Relaxed structures: In2HfSe3

In In2HfSe3, one In atom in 8 (6-fold site) was replaced by Zn or Pb. All runs used one cell of 24 atoms, in which the atoms and the lattice relaxed.

In2HfSe3 (P21/m), relaxed in LDA (SIESTA):
{"group": "P2_1/m", "cell": {"a": 7.94, "b": 3.762, "c": 10.249, "beta": 97.69}, "sites": [["Hf", "2e", 0.4143, 0.75, 0.839], ["In", "2e", 0.0666, 0.75, 0.1676], ["In", "2e", 0.2517, 0.25, 0.4974], ["Se", "2e", 0.1287, 0.75, 0.684], ["Se", "2e", 0.2958, 0.25, 0.9896], ["Se", "2e", 0.451, 0.75, 0.2938]]}

Zn substituting for In (6-fold site) in In2HfSe3 (P21/m), 1 in 8, relaxed in rVV10 (our DFT code):
24
Lattice="0 -7.8196 0 7.97 0 0.0768 -1.3148 -3.9098 10.6722" pbc="T T T"
Se 5.628 -4.887 0.198
Se 5.549 -0.977 0.183
Hf 4.446 -6.832 1.749
Hf 4.446 -2.943 1.749
In 0.355 -0.977 1.727
Zn 0.223 -4.887 2.064
Se 3.05 -4.887 3.023
Se 3.241 -8.797 3.147
Se 6.599 -6.771 3.319
Se 6.599 -3.003 3.319
In 5.425 -8.797 5.284
In 5.241 -4.887 5.298
In 1.347 -6.864 5.415
In 1.347 -2.911 5.415
Se 0.099 -4.887 7.333
Se 0.1 -8.797 7.4
Se 3.481 -6.845 7.607
Se 3.481 -2.93 7.607
Hf 2.175 -4.887 8.947
Hf 2.216 -8.797 8.982
In 6.331 -10.752 9.053
In 6.331 -6.842 9.053
Se 1.076 -10.744 10.558
Se 1.076 -6.85 10.558

Zn substituting for In (6-fold site) in In2HfSe3 (P21/m), 1 in 8, relaxed in r2SCAN+rVV10 (our DFT code):
24
Lattice="0 -7.6065 0 7.6845 0 0.0367 -1.3235 -3.8032 10.883" pbc="T T T"
Se 5.5 -4.754 0.144
Se 5.409 -0.951 0.111
Hf 4.241 -6.666 1.578
Hf 4.241 -2.843 1.578
In 0.402 -0.951 1.761
Zn 0.298 -4.754 2.762
Se 2.785 -4.754 2.897
Se 3.167 -8.557 3.096
Se 6.377 -6.569 3.239
Se 6.377 -2.939 3.239
In 4.896 -4.754 5.152
In 5.227 -8.557 5.265
In 1.295 -6.749 5.739
In 1.295 -2.759 5.739
Se 0.057 -4.754 7.443
Se -0.003 -8.557 7.64
Se 3.353 -6.674 7.79
Se 3.353 -2.834 7.79
In 6.032 -10.518 9.14
In 6.032 -6.597 9.14
Hf 2.063 -4.754 9.142
Hf 2.12 -8.557 9.222
Se 0.907 -10.465 10.716
Se 0.907 -6.649 10.716

Zn substituting for In (6-fold site) in In2HfSe3 (P21/m), 1 in 8, relaxed in LDA (SIESTA):
24
Lattice="0 -7.4767 0 7.5646 0 0.0597 -1.2684 -3.7384 10.4082" pbc="T T T"
Se 5.343 -0.935 0.127
Se 5.49 -4.673 0.181
Hf 4.196 -6.543 1.6
Hf 4.196 -2.803 1.6
In 0.395 -0.935 1.731
Zn 0.253 -4.673 2.192
Se 2.741 -4.673 2.88
Se 3.102 -8.411 3.078
Se 6.301 -6.451 3.189
Se 6.301 -2.895 3.189
In 5.153 -8.411 5.243
In 4.906 -4.673 5.159
In 1.293 -6.62 5.265
In 1.293 -2.726 5.265
Se 0.073 -4.673 7.065
Se 0.042 -8.411 7.269
Se 3.318 -6.551 7.405
Se 3.318 -2.795 7.405
In 5.955 -10.335 8.758
Hf 2.12 -8.411 8.832
In 5.955 -6.488 8.758
Hf 2.037 -4.673 8.775
Se 0.887 -10.264 10.325
Se 0.887 -6.559 10.325

Pb substituting for In (6-fold site) in In2HfSe3 (P21/m), 1 in 8, relaxed in rVV10 (our DFT code):
24
Lattice="0 -7.7118 0 8.1644 0 -0.078 -1.5583 -3.8559 10.8134" pbc="T T T"
Se 5.705 -4.82 0.129
Se 5.663 -0.964 0.124
Hf 4.548 -6.762 1.715
Hf 4.548 -2.878 1.715
Pb 0.218 -4.82 1.79
In 0.269 -0.964 1.752
Se 3.162 -4.82 3.025
Se 3.26 -8.676 3.077
Se 6.655 -6.712 3.34
Se 6.655 -2.927 3.34
In 5.333 -8.676 5.327
In 5.244 -4.82 5.313
In 1.284 -6.782 5.448
In 1.284 -2.858 5.448
Se -0.051 -8.676 7.439
Se -0.013 -4.82 7.362
Se 3.386 -6.75 7.671
Se 3.386 -2.89 7.671
In 6.362 -10.65 8.957
Hf 2.065 -8.676 8.998
In 6.362 -6.701 8.957
Hf 2.047 -4.82 8.998
Se 0.952 -10.59 10.614
Se 0.952 -6.761 10.614

Pb substituting for In (6-fold site) in In2HfSe3 (P21/m), 1 in 8, relaxed in r2SCAN+rVV10 (our DFT code):
24
Lattice="0 -7.5373 0 8.2629 0 -0.1949 -1.7353 -3.7686 10.4598" pbc="T T T"
Se 5.771 -4.711 0.059
Se 5.736 -0.942 0.054
Hf 4.554 -6.606 1.584
Hf 4.554 -2.816 1.584
In 0.133 -0.942 1.844
Pb 0.101 -4.711 1.875
Se 3.308 -8.479 2.94
Se 3.215 -4.711 2.896
Se 6.616 -6.563 3.233
Se 6.616 -2.859 3.233
In 5.301 -8.479 5.095
In 5.225 -4.711 5.078
In 1.229 -6.658 5.207
In 1.229 -2.764 5.207
Se -0.036 -4.711 6.988
Se -0.12 -8.479 7.103
Se 3.255 -6.607 7.337
Se 3.255 -2.815 7.337
In 6.428 -10.445 8.377
In 6.428 -6.514 8.377
Hf 1.971 -8.479 8.676
Hf 1.974 -4.711 8.663
Se 0.796 -10.36 10.216
Se 0.796 -6.599 10.216

Pb substituting for In (6-fold site) in In2HfSe3 (P21/m), 1 in 8, relaxed in LDA (SIESTA):
24
Lattice="0 -7.4189 0 7.9158 0 -0.0831 -1.522 -3.7094 10.3502" pbc="T T T"
Se 5.593 -4.637 0.063
Se 5.544 -0.927 0.078
Hf 4.401 -6.501 1.599
Hf 4.401 -2.772 1.599
Pb 0.278 -4.637 1.747
In 0.286 -0.927 1.738
Se 3.162 -8.346 2.962
Se 3.069 -4.637 2.954
Se 6.436 -6.46 3.229
Se 6.436 -2.813 3.229
In 5.097 -4.637 5.148
In 5.152 -8.346 5.157
In 1.238 -6.596 5.152
In 1.238 -2.678 5.152
Se 0.033 -4.637 6.948
Se -0.113 -8.346 7.151
Se 3.276 -6.505 7.301
Se 3.276 -2.769 7.301
In 6.12 -10.313 8.516
In 6.12 -6.379 8.516
Hf 1.991 -4.637 8.629
Hf 1.998 -8.346 8.658
Se 0.845 -10.198 10.188
Se 0.845 -6.494 10.188
